Relaxed crystal structures

GdI4 (C2/m), relaxed in r2SCAN:
{"group": "C2/m", "cell": {"a": 7.737, "b": 13.395, "c": 12.005, "beta": 88.23}, "sites": [["Gd", "4g", 0, 0.1701, 0], ["I", "4i", 0.1547, 0, 0.8556], ["I", "4i", 0.4002, 0, 0.5944], ["I", "8j", 0.1858, 0.3231, 0.851]]}

V2F7 (Pbcn), relaxed in r2SCAN:
{"group": "Pbcn", "cell": {"a": 16.777, "b": 5.094, "c": 5.316}, "sites": [["V", "8d", 0.1116, 0.2455, 0.2253], ["F", "4c", 0, 0.3361, 0.25], ["F", "8d", 0.0831, 0.061, 0.9178], ["F", "8d", 0.1259, 0.4393, 0.537], ["F", "8d", 0.2096, 0.1473, 0.207]]}
